Relaxed crystal structures

ZrSi2 (Fddd), relaxed in r2SCAN:
{"group": "Fddd", "origin": 1, "cell": {"a": 8.708, "b": 5.108, "c": 8.938}, "sites": [["Zr", "8a", 0, 0, 0], ["Si", "16e", 0.3456, 0, 0]]}

Zr2BeSi3 (P-6m2), relaxed in r2SCAN:
{"group": "P-6m2", "cell": {"a": 3.884, "c": 7.118}, "sites": [["Zr", "2g", 0, 0, 0.2557], ["Be", "1c", "1/3", "2/3", 0], ["Si", "1e", "2/3", "1/3", 0], ["Si", "1d", "1/3", "2/3", 0.5], ["Si", "1f", "2/3", "1/3", 0.5]]}

ZrSiAs (P4/nmm), relaxed in PBEsol:
{"group": "P4/nmm", "origin": 1, "cell": {"a": 3.584, "c": 8.242}, "sites": [["Zr", "2c", 0, 0.5, 0.2641], ["Si", "2a", 0, 0, 0], ["As", "2c", 0, 0.5, 0.6142]]}
